Relaxed crystal structures

Nd2NiPtO6 (P21/c), relaxed in r2SCAN+U:
{"group": "P2_1/c", "cell": {"a": 5.437, "b": 5.742, "c": 9.512, "beta": 124.93}, "sites": [["Nd", "4e", 0.2677, 0.0669, 0.7495], ["Ni", "2a", 0, 0, 0], ["Pt", "2d", 0.5, 0, 0.5], ["O", "4e", 0.1523, 0.0283, 0.2509], ["O", "4e", 0.2481, 0.698, 0.05], ["O", "4e", 0.3591, 0.2035, 0.0511]]}

PbNiO3 (R3c), relaxed in r2SCAN+U:
{"group": "R3c", "cell": {"a": 5.381, "c": 14.161}, "sites": [["Pb", "6a", 0, 0, 0.2864], ["Ni", "6a", 0, 0, -0.0013], ["O", "18b", 0.0507, 0.356, 0.0681]]}

NiTeO4 (P21/c), relaxed in r2SCAN+U:
{"group": "P2_1/c", "cell": {"a": 6.108, "b": 4.661, "c": 5.569, "beta": 123.5}, "sites": [["Ni", "2a", 0, 0, 0], ["Te", "2b", 0.5, 0, 0], ["O", "4e", 0.175, 0.3174, 0.3135], ["O", "4e", 0.6484, 0.2808, 0.3193]]}

Ni2CrO5 (I41/amd), relaxed in r2SCAN+U:
{"group": "I4_1/amd", "origin": 2, "cell": {"a": 5.495, "c": 12.278}, "sites": [["Ni", "8c", 0, 0, 0], ["Cr", "4b", 0, 0.25, 0.375], ["O", "4a", 0, 0.75, 0.125], ["O", "16h", 0, 0.5007, 0.3017]]}

NiFeReO6 (P42nm), relaxed in r2SCAN+U:
{"group": "P4_2nm", "cell": {"a": 4.618, "c": 8.906}, "sites": [["Re", "2a", 0, 0, 0], ["Ni", "2a", 0, 0, 0.3364], ["Fe", "2a", 0, 0, 0.663], ["O", "4c", 0.2885, 0.2885, 0.0026], ["O", "4c", 0.3079, 0.3079, 0.3445], ["O", "4c", 0.3033, 0.3033, 0.6523]]}

LiNiO2 (C2/c), relaxed in r2SCAN+U:
{"group": "C2/c", "cell": {"a": 4.859, "b": 2.913, "c": 9.884, "beta": 107.46}, "sites": [["Ni", "4a", 0, 0, 0], ["Li", "4e", 0, 0.5119, 0.25], ["O", "8f", 0.748, 0.0423, 0.113]]}

NaNiO2 (C2/c), relaxed in r2SCAN+U:
{"group": "C2/c", "cell": {"a": 4.983, "b": 3.01, "c": 10.89, "beta": 106.7}, "sites": [["Ni", "4a", 0, 0, 0], ["Na", "4e", 0, 0.5364, 0.25], ["O", "8f", 0.7418, 0.0356, 0.0984]]}

NiFeO(AsO4) (C2/c), relaxed in r2SCAN+U:
{"group": "C2/c", "cell": {"a": 7.793, "b": 7.777, "c": 7.402, "beta": 123.16}, "sites": [["Ni", "4a", 0, 0, 0], ["Fe", "4d", 0.25, 0.25, 0.5], ["As", "4e", 0, 0.6318, 0.25], ["O", "4e", 0, 0.1463, 0.25], ["O", "8f", 0.5813, 0.7375, 0.6313], ["O", "8f", 0.3, -0.006, 0.5799]]}

NiFeO(AsO4) (C2/c), relaxed in HSE06:
{"group": "C2/c", "cell": {"a": 7.777, "b": 7.761, "c": 7.424, "beta": 123.2}, "sites": [["Ni", "4a", 0, 0, 0], ["Fe", "4d", 0.25, 0.25, 0.5], ["As", "4e", 0, 0.631, 0.25], ["O", "4e", 0, 0.1474, 0.25], ["O", "8f", 0.5774, 0.7398, 0.6274], ["O", "8f", 0.3, -0.0048, 0.5831]]}

NiMnO(AsO4) (C2/c), relaxed in r2SCAN+U:
{"group": "C2/c", "cell": {"a": 7.579, "b": 8.034, "c": 7.267, "beta": 123.17}, "sites": [["Ni", "4a", 0, 0, 0], ["Mn", "4d", 0.25, 0.25, 0.5], ["As", "4e", 0, 0.6386, 0.25], ["O", "4e", 0, 0.149, 0.25], ["O", "8f", 0.5926, 0.7291, 0.6406], ["O", "8f", 0.2998, -0.0175, 0.5689]]}

NiMnSiO5 (C2/c), relaxed in r2SCAN+U:
{"group": "C2/c", "cell": {"a": 7.426, "b": 7.514, "c": 7.049, "beta": 121.24}, "sites": [["Ni", "4a", 0, 0, 0], ["Mn", "4d", 0.25, 0.25, 0.5], ["Si", "4e", 0, 0.6182, 0.25], ["O", "4e", 0, 0.1515, 0.25], ["O", "8f", 0.5876, 0.7473, 0.6358], ["O", "8f", 0.3048, 0.008, 0.5804]]}

NiGaO(AsO4) (C2/c), relaxed in HSE06:
{"group": "C2/c", "cell": {"a": 7.735, "b": 7.767, "c": 7.305, "beta": 123.55}, "sites": [["Ni", "4a", 0, 0, 0], ["Ga", "4d", 0.25, 0.25, 0.5], ["As", "4e", 0, 0.629, 0.25], ["O", "4e", 0, 0.1497, 0.25], ["O", "8f", 0.5825, 0.7398, 0.6318], ["O", "8f", 0.2991, -0.0022, 0.5781]]}

NiFeVO5 (C2/c), relaxed in r2SCAN+U:
{"group": "C2/c", "cell": {"a": 7.805, "b": 7.802, "c": 7.523, "beta": 123.21}, "sites": [["Ni", "4a", 0, 0, 0], ["Fe", "4d", 0.25, 0.25, 0.5], ["V", "4e", 0, 0.6317, 0.25], ["O", "4e", 0, 0.1458, 0.25], ["O", "8f", 0.5731, 0.7398, 0.6197], ["O", "8f", 0.2982, -0.0012, 0.5872]]}

NiCrO(AsO4) (C2/c), relaxed in HSE06:
{"group": "C2/c", "cell": {"a": 7.727, "b": 7.733, "c": 7.244, "beta": 122.31}, "sites": [["Ni", "4a", 0, 0, 0], ["Cr", "4d", 0.25, 0.25, 0.5], ["As", "4e", 0, 0.6247, 0.25], ["O", "4e", 0, 0.1444, 0.25], ["O", "8f", 0.5815, 0.7421, 0.6304], ["O", "8f", 0.3007, 0.0006, 0.5794]]}

NiFeO(AsO4) (P4122), relaxed in r2SCAN+U:
{"group": "P4_122", "cell": {"a": 5.524, "c": 12.406}, "sites": [["Ni", "4a", 0, 0.2588, 0], ["Fe", "4b", 0.5, 0.2584, 0], ["As", "4c", 0.2442, 0.2442, 0.375], ["O", "4c", 0.7332, 0.7332, 0.375], ["O", "8d", 0.2502, 0.0136, 0.0534], ["O", "8d", 0.2498, 0.5023, 0.051]]}
